Relaxed structures from a DFT study of an O vacancy near the interface of amorphous Al2O3 on amorphous InGaZn4O7

They can include metastable forms and reference structures, such as a clean host or a free molecule. Learned potentials proposed many of the starting structures, and made any amorphous part.

A periodic cell (Al52Ga11In11O154Zn44, charge +2), relaxed in r2SCAN:
272
Lattice="11 0 0 0 11 0 0 0 25.5228" pbc="T T T"
Al 3.606 1.319 0.008
O 8.476 7.662 0.108
O 5.583 4.168 0.164
Zn 0.573 1.303 0.309
Zn 10.437 7.848 0.331
Zn 4.996 8.708 0.301
Zn 2.18 7 0.499
Ga 6.614 0.475 0.574
O 7.003 9.712 0.588
Al 0.645 4.605 0.684
In 7.289 5.825 0.705
O 3.127 8.803 0.775
O 2.348 5.201 1.263
O 5.821 7.27 1.347
Zn 8.653 2.25 1.433
O 3.955 1.896 1.649
O 10.431 1.553 1.889
O 7.817 3.967 1.912
O 6.843 1.385 2.146
O 0.887 7.594 2.114
In 7.722 8.455 2.116
In 5.706 3.223 2.25
O 10.939 4.487 2.323
O 8.303 6.514 2.527
Zn 4.486 6.656 2.524
Zn 2.335 8.977 2.658
Zn 10.75 10.87 2.837
Zn 1.329 5.837 2.917
O 9.538 9.344 2.896
O 1.688 10.76 2.858
Ga 3.058 0.999 3.037
O 4.763 4.928 3.216
Zn 0.326 2.729 3.277
In 8.986 4.831 3.573
Zn 10.542 7.812 3.634
O 6.929 9.627 3.608
O 3.731 7.983 3.659
O 2.182 2.445 3.837
O 4.387 0.05 3.855
Zn 6.272 0.698 3.908
O 5.533 2.633 4.341
Zn 5.297 8.969 4.469
O 2.05 5.504 4.627
Ga 8.6 10.036 4.561
In 3.439 3.818 4.741
O 10.245 0.143 4.787
O 10.162 3.318 4.772
Zn 5.747 5.707 4.775
O 10.079 6.25 4.87
O 0.936 8.414 4.927
O 7.594 5.06 5.232
Zn 2.622 7.377 5.192
O 7.659 0.457 5.348
O 6.261 7.382 5.52
Zn 0.856 10.309 5.488
O 8.938 8.544 5.589
Zn 4.222 0.451 5.758
In 0.375 4.781 5.788
Zn 9.425 1.606 5.908
Ga 8.029 6.885 5.879
O 4.696 4.682 6.092
In 6.466 3.25 6.205
O 5.131 9.779 6.205
O 2.392 0.195 6.265
O 1.879 3.57 6.675
In 10.667 7.872 6.653
O 3.265 7.793 6.928
Zn 6.656 10.861 6.943
O 5.356 1.487 6.99
Zn 1.557 1.661 7.098
O 8.185 2.449 7.163
Zn 5.339 8.213 7.298
O 0.569 6.126 7.449
O 0.644 9.503 7.458
O 10.714 1.492 7.577
Zn 2.716 9.598 7.554
O 8.765 6.966 7.659
Zn 4.712 5.154 7.981
O 6.266 4.057 8.217
Zn 2.342 6.768 8.251
O 6.784 9.639 8.433
Zn 9.73 2.867 8.549
Ga 2.018 3.842 8.546
O 5.637 6.783 8.529
Zn 4.273 1.191 8.582
Zn 0.018 10.879 8.677
Zn 7.026 2.385 8.828
O 2.598 2.124 8.907
Zn 7.321 5.631 8.878
O 3.867 10.311 8.944
Zn 10.288 5.698 9.008
O 3.151 5.141 9.135
In 8.363 8.527 9.197
O 8.817 4.476 9.32
O 0.434 3.996 9.432
O 9.523 10.161 9.727
O 2.318 7.783 9.826
O 5.721 1.402 9.928
O 8.601 2.054 10.081
Zn 5.711 10.234 10.091
O 10.421 7.179 10.235
O 1.183 10.976 10.252
O 7.549 7.062 10.417
Zn 5.539 7.276 10.4
In 2.864 9.613 10.728
Ga 8.567 0.393 10.855
In 2.165 1.699 10.991
Ga 8.453 3.683 11.117
Ga 1.067 7.287 11.052
Zn 3.484 5.115 11.242
O 4.781 8.835 11.249
O 6.626 3.917 11.313
Ga 5.435 2.483 11.384
Zn 0.449 4.39 11.404
Zn 10.805 10.011 11.435
O 7.194 10.35 11.352
O 3.731 3.195 11.531
O 3.51 0.322 11.816
O 9.639 4.948 11.82
Zn 8.987 6.951 11.752
O 4.961 6.141 11.942
O 1.716 5.792 12.025
O 1.201 8.823 12.055
O 9.781 0.429 12.22
O 0.747 2.652 12.172
O 9.411 8.646 12.659
Zn 6.492 5.3 12.759
O 8.456 2.645 12.866
Zn 4.759 7.838 12.988
Zn 7.761 9.588 13.031
O 5.66 1.617 13.108
Ga 10.192 1.997 13.155
Al 4.151 0.534 13.416
O 8.026 6.231 13.591
Zn 0.019 8.586 13.704
Zn 9.694 5.283 13.783
O 3.023 7.537 13.861
Zn 4.308 3.277 14.006
Al 2.016 6.082 14.01
Ga 7.12 2.413 14.102
Zn 1.593 2.661 14.148
O 6.355 8.309 14.11
O 2.714 4.429 14.212
O 0.234 6.661 14.215
O 3.224 1.663 14.296
O 6.185 4.064 14.304
O 4.246 9.981 14.322
O 0.215 1.24 14.435
O 10.514 3.697 14.358
O 7.221 10.63 14.607
O 1.246 9.615 14.846
Al 2.872 8.924 14.925
Al 7.606 7.313 14.952
Al 5.8 9.751 15.247
Al 0.373 10.985 15.569
O 7.803 1.875 15.749
O 9.072 7.807 15.855
Al 8.144 0.171 15.978
Al 5.89 4.751 16.024
O 4.367 5.703 15.97
O 1.844 6.027 15.988
Al 0.185 6.7 16.044
O 9.722 10.401 15.974
O 4.583 3.247 16.128
Al 10.735 3.732 16.078
Al 2.97 4.433 16.116
O 6.898 6.332 16.223
O 1.482 3.258 16.259
O 10.083 5.386 16.508
O 5.32 0.146 16.555
O 3.206 8.421 16.574
O 6.401 8.903 16.693
O 7.368 4.116 16.958
Al 9.741 8.953 17
O 0.911 0.514 17.08
Al 4.817 1.778 17.069
O 0.338 8.171 17.081
O 9.852 2.799 17.221
Al 8.473 5.422 17.393
Al 3.503 6.511 17.35
Al 1.599 1.993 17.529
Al 7.944 2.505 17.517
O 7.751 0.035 17.742
Al 6.419 7.475 17.779
Al 1.933 8.657 17.807
O 3.275 1.538 17.934
O 3.091 4.728 17.898
Al 6.087 10.258 17.975
O 6.15 2.294 18.183
O 5.024 6.565 18.393
O 7.797 6.635 18.526
O 2.452 7.214 18.615
O 9.501 9.428 18.713
O 1.075 2.927 18.95
O 2.2 10.022 18.853
Al 10.18 3.107 19.037
O 9.174 4.603 18.966
O 8.771 1.923 19.142
O 5.972 8.823 19.066
Al 3.311 0.34 19.241
Al 8.948 0.144 19.284
O 5.07 0.118 19.352
Al 2.537 4.178 19.436
Al 5.732 3.081 19.681
O 6.444 4.684 19.972
O 1.169 5.304 20.008
Al 8.166 5.596 20.019
Al 5.181 5.918 20.023
O 3.949 3.098 20.085
Al 9.986 8.454 20.109
O 0.717 8.375 20.169
O 10.687 0.34 20.309
Al 2.033 6.967 20.311
Al 1.165 10.131 20.431
O 9.22 6.992 20.54
Al 5.001 8.634 20.53
O 3.578 5.58 20.627
O 7.741 10.753 20.586
O 2.446 0.408 20.791
Al 6.095 0.358 20.862
O 10.457 3.184 20.949
O 3.288 8.324 21.001
O 5.928 2.087 21.14
O 5.824 7.141 21.159
Al 0.695 4.411 21.398
O 9.628 9.3 21.611
Al 10.774 1.509 21.663
O 5.368 9.923 21.667
Al 4.261 2.64 21.84
O 8.427 5.215 21.858
O 2.267 3.728 22.021
O 1.801 6.573 22.139
Al 8.074 9.921 22.173
Al 8.969 6.918 22.276
O 1.003 10.017 22.381
Al 9.192 3.751 22.502
Al 3.307 5.33 22.494
Al 2.367 0.287 22.574
O 4.005 1.096 22.733
O 9.367 1.876 22.696
O 4.761 4.11 22.798
Al 2.923 8.037 22.765
O 7.653 8.059 22.782
O 1.106 1.62 22.901
O 10.834 4.657 22.945
O 6.857 0.277 22.97
Al 5.943 7.267 23.014
O 4.2 6.827 23.18
O 10.368 7.414 23.243
Al 10.553 9.283 23.261
Al 5.063 10.565 23.368
O 7.58 3.344 23.513
O 3.278 9.785 23.506
Al 7.906 1.573 23.619
Al 0.761 6.277 23.675
Al 1.674 3.225 23.756
O 8.897 9.971 23.832
Al 6.141 4.3 23.909
O 2.251 5.052 24.085
O 6.665 5.972 24.091
O 5.817 8.847 24.074
O 1.893 7.781 24.259
Al 7.681 8.891 24.589
O 3.141 2.721 24.66
O 0.219 9.479 25.023
Al 2.042 9.532 24.971
O 5.038 0.35 25.101
O 0.568 3.152 25.238
O 8.02 1.377 25.334
O 2.151 0.303 25.409
O 0.122 6.056 25.389
Zn 3.624 4.398 25.494

A periodic cell (Al52Ga11In11O154Zn44, charge +2), relaxed in r2SCAN:
272
Lattice="11 0 0 0 11 0 0 0 25.5228" pbc="T T T"
Zn 0.356 0.97 0.135
O 5.555 3.789 0.198
Al 10.821 4.431 0.199
O 8.64 7.832 0.198
Zn 2.153 7.026 0.376
Zn 5.095 8.657 0.414
Ga 6.679 0.534 0.522
Zn 3.665 4.26 0.457
O 6.992 9.751 0.579
In 7.718 5.872 0.704
Zn 10.423 8.509 0.811
O 3.21 8.884 0.772
Zn 8.685 2.289 1.444
O 3.053 5.705 1.434
O 6.067 7.222 1.431
O 3.973 1.97 1.674
O 10.451 1.524 1.829
O 0.866 7.578 1.946
O 7.854 3.997 2.043
O 10.978 4.435 1.991
O 6.934 1.371 2.142
In 7.74 8.472 2.14
In 5.822 3.21 2.323
Zn 4.527 6.566 2.407
Zn 1.375 5.692 2.565
O 8.703 6.612 2.616
Zn 2.377 8.901 2.638
O 9.702 9.313 2.587
Zn 10.781 10.906 2.846
O 1.725 10.702 2.918
Ga 3.084 0.973 3.006
Zn 0.402 2.774 3.08
O 4.912 4.888 3.301
Zn 10.442 7.672 3.569
O 3.828 7.945 3.615
In 8.989 4.795 3.662
O 7.027 9.657 3.65
O 4.445 0.026 3.798
O 2.207 2.44 3.786
Zn 6.337 0.677 3.893
O 5.575 2.548 4.386
O 2.01 5.45 4.408
Zn 5.299 8.984 4.449
O 10.248 3.294 4.641
In 3.478 3.834 4.663
Ga 8.61 10.059 4.657
O 10.24 0.082 4.764
Zn 5.753 5.772 4.834
O 0.951 8.335 4.781
O 10.071 6.168 5.005
Zn 2.641 7.286 5.067
O 7.59 5.045 5.275
Zn 0.954 10.241 5.346
O 7.673 0.456 5.435
O 9.067 8.469 5.404
O 6.367 7.421 5.547
Zn 4.283 0.513 5.691
In 0.459 4.741 5.724
Zn 9.469 1.605 5.899
Ga 8.131 6.849 5.874
O 4.688 4.675 6.088
O 2.441 0.201 6.16
In 6.48 3.253 6.21
O 5.09 9.774 6.201
O 1.925 3.547 6.639
In 10.77 7.834 6.585
O 3.291 7.728 6.82
O 5.383 1.478 7.012
Zn 1.591 1.63 7.039
Zn 6.617 10.839 6.978
O 8.245 2.505 7.14
Zn 5.398 8.171 7.259
O 0.648 6.088 7.421
O 0.734 9.489 7.353
Zn 2.858 9.586 7.404
O 10.749 1.474 7.535
O 8.88 7.034 7.633
Zn 4.701 5.119 7.975
O 6.253 4.019 8.234
Zn 2.394 6.773 8.21
O 6.793 9.577 8.418
Zn 9.77 2.868 8.53
Ga 2.018 3.829 8.511
O 5.641 6.747 8.521
Zn 4.278 1.185 8.585
Zn 0.081 10.829 8.603
Zn 7.058 2.353 8.8
O 2.599 2.109 8.879
Zn 7.285 5.585 8.932
Zn 10.294 5.71 8.932
O 3.891 10.292 8.902
O 3.148 5.119 9.13
In 8.408 8.506 9.191
O 8.826 4.489 9.309
O 0.427 3.972 9.393
O 9.563 10.158 9.673
O 2.362 7.752 9.808
O 5.748 1.376 9.919
O 8.628 2.048 10.057
Zn 5.739 10.217 10.076
O 10.446 7.156 10.213
O 1.205 10.96 10.211
O 7.56 7.051 10.406
Zn 5.546 7.277 10.383
In 2.884 9.603 10.676
Ga 8.607 0.378 10.816
In 2.174 1.687 10.967
Ga 1.095 7.267 11.02
Ga 8.47 3.675 11.096
Zn 3.499 5.097 11.22
O 4.8 8.835 11.237
O 6.643 3.904 11.308
O 7.242 10.323 11.319
Ga 5.451 2.468 11.367
Zn 0.454 4.387 11.359
Zn 10.837 9.999 11.396
O 3.746 3.175 11.502
Zn 9.011 6.93 11.731
O 3.514 0.306 11.8
O 9.65 4.935 11.814
O 4.973 6.131 11.924
O 1.728 5.773 12.01
O 1.224 8.805 12.022
O 9.816 0.418 12.186
O 0.76 2.656 12.151
O 9.43 8.629 12.63
Zn 6.498 5.291 12.751
O 8.477 2.63 12.854
Zn 4.771 7.828 12.973
Zn 7.783 9.57 13.015
O 5.67 1.614 13.102
Ga 10.213 1.984 13.129
Al 4.155 0.518 13.401
O 8.031 6.213 13.591
Zn 0.043 8.559 13.667
Zn 9.696 5.263 13.772
O 3.039 7.513 13.852
Zn 4.336 3.254 14.014
Al 2.027 6.06 13.99
Ga 7.139 2.414 14.091
Zn 1.609 2.665 14.127
O 6.366 8.292 14.111
O 2.749 4.421 14.2
O 0.246 6.641 14.209
O 3.233 1.648 14.286
O 6.213 4.064 14.314
O 4.257 9.964 14.315
O 0.239 1.23 14.405
O 10.527 3.697 14.373
O 7.236 10.613 14.594
O 1.262 9.588 14.822
Al 2.888 8.897 14.917
Al 7.611 7.287 14.956
Al 5.813 9.734 15.24
Al 0.397 10.97 15.53
O 7.81 1.879 15.749
O 9.082 7.806 15.824
Al 8.158 0.173 15.955
Al 5.921 4.751 16.039
O 4.387 5.688 15.992
O 1.853 5.998 15.981
Al 0.202 6.684 16.035
O 9.741 10.409 15.952
O 4.603 3.235 16.123
Al 10.756 3.747 16.091
Al 2.99 4.426 16.107
O 1.505 3.247 16.231
O 6.904 6.34 16.254
O 5.335 0.138 16.539
O 10.106 5.395 16.571
O 3.218 8.383 16.569
O 6.385 8.884 16.706
O 0.953 0.488 17.039
O 7.394 4.123 16.994
Al 9.761 8.946 16.954
Al 4.842 1.767 17.062
O 0.353 8.159 17.063
O 9.863 2.832 17.236
Al 3.528 6.489 17.373
Al 1.625 1.972 17.48
Al 7.968 2.504 17.523
Al 8.517 5.388 17.501
O 7.753 0.021 17.712
Al 6.439 7.457 17.8
Al 1.946 8.619 17.792
O 3.298 1.545 17.938
O 3.105 4.703 17.908
Al 6.094 10.229 17.959
O 6.143 2.315 18.199
O 5.035 6.563 18.421
O 7.791 6.61 18.601
O 2.442 7.177 18.626
O 9.494 9.403 18.661
O 2.227 9.99 18.819
O 1.097 2.919 18.881
O 8.807 1.893 19.114
Al 10.203 3.083 19.082
O 9.178 4.579 19.078
O 5.989 8.816 19.104
Al 8.955 0.122 19.212
Al 3.337 0.304 19.2
O 5.094 0.116 19.293
Al 2.458 4.118 19.394
Al 5.696 3.11 19.684
O 6.429 4.683 20.035
O 1.21 5.248 20.122
Al 8.198 5.62 20.143
Al 5.222 5.962 20.062
Al 10.021 8.476 20.058
O 10.715 0.221 20.237
O 3.873 3.116 20.206
O 0.748 8.364 20.184
Al 2.064 6.953 20.34
Al 1.216 10.098 20.406
O 9.404 6.95 20.504
O 7.767 10.806 20.539
O 3.604 5.619 20.643
Al 5.033 8.66 20.599
O 2.522 0.342 20.771
Al 6.115 0.333 20.79
O 10.605 3.051 20.94
O 3.303 8.318 21.041
O 5.929 2.057 21.106
O 5.802 7.168 21.255
Al 0.537 4.434 21.5
Al 10.744 1.422 21.59
O 9.497 9.189 21.627
O 5.301 10.029 21.665
Al 4.387 2.591 21.879
O 8.19 5.621 22.013
O 1.847 6.603 22.236
Al 8.966 7.346 22.181
Al 8.397 10.506 22.215
Al 3.383 5.347 22.398
O 0.989 10.009 22.358
Al 2.415 0.239 22.538
O 9.262 1.139 22.498
O 2.054 4.04 22.498
O 3.946 1.191 22.843
O 1.132 1.534 22.78
O 4.727 4.086 22.833
O 10.591 5.03 22.845
Al 2.94 8.072 22.814
O 6.867 0.343 23.021
O 7.599 7.979 23.041
Al 5.96 7.212 23.143
Al 8.849 4.693 23.332
O 4.148 6.763 23.286
O 7.554 3.396 23.445
O 10.318 7.598 23.365
Al 10.614 9.383 23.383
Al 5.126 10.568 23.412
O 3.305 9.833 23.486
Al 7.955 1.674 23.572
Al 0.624 6.472 23.564
Al 1.583 2.917 23.807
O 8.97 9.994 23.897
Al 6.038 4.22 24.062
O 5.721 8.866 24.114
O 1.795 7.983 24.245
O 6.566 5.876 24.274
Al 7.72 8.921 24.578
O 3.001 2.932 24.827
O 0.239 2.879 24.96
Al 2.178 9.661 25.014
O 5.09 0.479 25.084
O 9.201 4.859 25.094
O 0.962 5.595 25.056
O 0.302 9.849 25.117
O 8.086 1.472 25.295
O 2.252 0.43 25.371
Al 3.671 1.453 25.519

A periodic cell (Al52Ga11In11O154Zn44), relaxed in r2SCAN:
272
Lattice="11 0 0 0 11 0 0 0 25.5228" pbc="T T T"
O 2.177 0.323 0.01
Al 3.612 1.371 0.063
O 5.45 3.765 0.142
Zn 3.538 4.374 0.06
Zn 0.556 1.344 0.196
O 8.634 7.823 0.166
Al 10.661 4.584 0.431
In 7.941 5.756 0.449
Zn 2.258 6.979 0.392
Zn 5.129 8.573 0.39
Ga 6.621 0.478 0.528
Zn 10.566 7.968 0.511
O 6.989 9.708 0.579
O 3.242 8.839 0.777
O 3.031 5.616 1.433
O 6.114 7.133 1.375
Zn 8.644 2.203 1.507
O 3.966 1.862 1.724
O 10.475 1.525 1.854
O 6.867 1.321 2.139
O 7.836 3.889 2.121
O 0.936 7.596 2.067
In 7.759 8.382 2.115
O 10.947 4.445 2.18
In 5.747 3.192 2.27
Zn 4.571 6.491 2.34
Zn 1.425 5.697 2.614
O 8.863 6.604 2.581
Zn 2.436 8.881 2.64
Zn 10.773 10.853 2.805
O 9.568 9.347 2.929
Ga 3.081 0.93 3.068
O 1.717 10.645 3.053
Zn 0.366 2.737 3.208
O 4.897 4.857 3.323
Zn 10.499 7.645 3.511
O 3.853 7.861 3.61
O 6.984 9.539 3.644
In 8.968 4.799 3.663
O 2.189 2.396 3.842
O 4.43 10.949 3.833
Zn 6.326 0.593 3.867
O 5.492 2.496 4.395
O 1.993 5.437 4.47
Zn 5.303 8.925 4.452
Ga 8.676 9.986 4.583
O 10.227 3.336 4.729
In 3.473 3.81 4.671
O 10.312 0.137 4.793
Zn 5.751 5.744 4.838
O 0.952 8.335 4.826
O 9.985 6.263 5.089
Zn 2.651 7.278 5.073
Zn 1.043 10.286 5.233
O 7.697 0.411 5.345
O 7.578 5.006 5.281
O 6.374 7.368 5.584
Zn 4.329 0.509 5.708
In 0.414 4.796 5.768
O 8.95 8.613 5.786
Zn 9.463 1.557 5.907
Ga 8.149 6.843 5.928
O 4.671 4.653 6.105
O 2.474 0.227 6.185
In 6.476 3.229 6.179
O 5.101 9.745 6.21
In 10.783 7.913 6.585
O 1.873 3.564 6.673
O 3.289 7.719 6.834
Zn 6.686 10.784 6.911
O 5.435 1.445 7.048
Zn 1.558 1.639 7.019
O 8.226 2.449 7.137
Zn 5.384 8.144 7.256
O 0.617 6.148 7.449
O 0.792 9.493 7.425
Zn 2.854 9.589 7.405
O 10.741 1.481 7.588
O 8.76 6.877 7.747
Zn 4.708 5.105 7.987
O 6.279 4.028 8.212
Zn 2.384 6.785 8.23
O 6.794 9.605 8.435
Zn 9.728 2.861 8.534
Ga 2.006 3.828 8.531
O 5.612 6.749 8.547
Zn 4.263 1.174 8.572
Zn 0.075 10.829 8.617
Zn 7.014 2.327 8.776
O 2.599 2.114 8.902
Zn 7.323 5.619 8.852
Zn 10.27 5.719 8.942
O 3.88 10.289 8.919
O 3.145 5.118 9.14
In 8.386 8.494 9.163
O 8.82 4.466 9.336
O 0.424 3.999 9.42
O 9.546 10.141 9.688
O 5.708 1.39 9.935
O 2.371 7.734 9.852
O 8.581 2.04 10.064
Zn 5.722 10.222 10.068
O 10.434 7.156 10.241
O 1.188 10.97 10.239
O 7.54 7.07 10.429
Zn 5.538 7.28 10.4
In 2.865 9.612 10.684
Ga 8.58 0.371 10.813
In 2.154 1.703 10.979
Ga 1.079 7.273 11.044
Ga 8.437 3.682 11.092
Zn 3.472 5.118 11.218
O 4.781 8.845 11.25
O 6.615 3.912 11.334
O 7.199 10.355 11.343
Ga 5.424 2.481 11.377
Zn 0.419 4.407 11.373
Zn 10.811 10.002 11.398
O 3.722 3.197 11.54
Zn 8.988 6.951 11.738
O 3.488 0.319 11.814
O 9.614 4.946 11.835
O 4.941 6.146 11.948
O 1.704 5.784 12.042
O 1.199 8.817 12.039
O 9.792 0.428 12.184
O 0.732 2.67 12.159
O 9.399 8.649 12.651
Zn 6.479 5.311 12.755
O 8.454 2.647 12.87
Zn 4.734 7.849 12.981
Zn 7.745 9.586 13.022
O 5.64 1.63 13.117
Ga 10.184 1.994 13.124
Al 4.122 0.546 13.413
O 8.001 6.237 13.608
Zn 0.014 8.597 13.682
Zn 9.669 5.293 13.786
O 3.008 7.544 13.876
Zn 4.293 3.286 14.011
Al 1.998 6.087 14.013
Ga 7.105 2.437 14.097
Zn 1.568 2.701 14.144
O 6.333 8.327 14.107
O 2.711 4.447 14.227
O 0.218 6.681 14.226
O 3.192 1.679 14.284
O 6.169 4.084 14.316
O 4.221 9.996 14.33
O 0.2 1.261 14.417
O 10.522 3.736 14.38
O 7.203 10.642 14.601
O 1.232 9.635 14.832
Al 2.853 8.933 14.938
Al 7.568 7.32 14.961
Al 5.778 9.771 15.248
Al 0.363 0.01 15.552
O 7.783 1.905 15.751
O 9.033 7.84 15.839
O 9.705 10.438 15.949
Al 8.121 0.199 15.966
Al 5.876 4.782 16.038
O 4.339 5.715 16.009
O 1.819 6.029 15.995
O 4.566 3.265 16.135
Al 10.736 3.781 16.101
Al 2.956 4.446 16.139
Al 0.179 6.722 16.053
O 6.835 6.375 16.237
O 1.475 3.273 16.257
O 5.303 0.178 16.547
O 10.077 5.43 16.563
O 3.172 8.435 16.59
O 6.339 8.916 16.703
O 7.366 4.158 16.963
Al 9.721 8.982 16.96
O 0.897 0.54 17.063
Al 4.807 1.803 17.086
O 0.319 8.205 17.07
O 9.833 2.862 17.232
Al 3.48 6.51 17.398
Al 1.588 2.015 17.529
Al 7.934 2.545 17.517
Al 8.489 5.416 17.483
O 7.715 0.041 17.714
Al 6.385 7.486 17.8
Al 1.911 8.677 17.832
O 3.261 1.561 17.938
O 3.053 4.737 17.932
Al 6.054 10.272 17.973
O 6.131 2.349 18.195
O 4.992 6.584 18.438
O 7.755 6.639 18.561
O 2.401 7.218 18.631
O 9.46 9.455 18.657
O 2.205 10.058 18.849
O 1.061 2.956 18.929
O 9.134 4.602 19.047
O 8.753 1.928 19.096
Al 10.162 3.103 19.086
O 5.955 8.85 19.085
Al 8.916 0.164 19.229
O 5.065 0.161 19.327
Al 3.305 0.375 19.256
Al 2.478 4.2 19.485
Al 5.702 3.113 19.707
O 6.413 4.709 20.031
Al 9.985 8.517 20.043
O 3.903 3.108 20.119
O 1.102 5.322 20.061
Al 8.157 5.652 20.103
Al 5.155 5.951 20.081
O 0.71 8.434 20.148
O 10.652 0.28 20.261
Al 1.998 6.983 20.339
O 9.348 6.992 20.448
Al 1.16 10.167 20.427
O 7.731 10.835 20.548
O 3.537 5.585 20.648
Al 5.011 8.667 20.577
O 2.426 0.445 20.802
Al 6.082 0.366 20.857
O 10.479 3.071 20.943
O 3.284 8.348 20.994
O 5.889 2.091 21.148
O 5.823 7.178 21.194
Al 0.522 4.406 21.416
O 9.47 9.193 21.617
Al 10.716 1.462 21.66
O 5.273 10.014 21.666
Al 4.25 2.628 21.852
O 8.297 5.571 21.962
O 2.111 3.796 22.061
O 1.794 6.651 22.153
Al 9.007 7.334 22.163
Al 8.389 10.512 22.212
O 0.922 10.083 22.36
O 9.214 1.155 22.521
Al 3.238 5.338 22.524
Al 2.321 0.333 22.595
O 3.927 1.169 22.8
O 4.669 4.071 22.839
Al 2.945 8.073 22.767
O 1.028 1.631 22.941
O 6.826 0.342 23.009
O 10.703 4.848 22.963
O 7.622 7.919 23.035
Al 5.948 7.218 23.087
Al 8.906 4.594 23.224
O 4.176 6.824 23.174
O 10.415 7.519 23.256
Al 10.605 9.328 23.392
Al 5.054 10.568 23.403
O 7.586 3.391 23.482
O 3.229 9.851 23.495
Al 7.912 1.645 23.604
Al 0.779 6.382 23.683
Al 1.567 3.281 23.781
O 8.953 9.971 23.877
Al 5.998 4.207 24.034
O 2.211 5.097 24.112
O 5.732 8.874 24.082
O 6.502 5.862 24.18
O 1.909 7.862 24.257
Al 7.701 8.906 24.557
O 2.884 2.736 24.828
Al 2.131 9.58 25.036
O 5.035 0.43 25.086
O 0.223 3.173 25.065
O 0.301 9.572 25.092
O 8.025 1.447 25.322
O 0.235 6.141 25.427
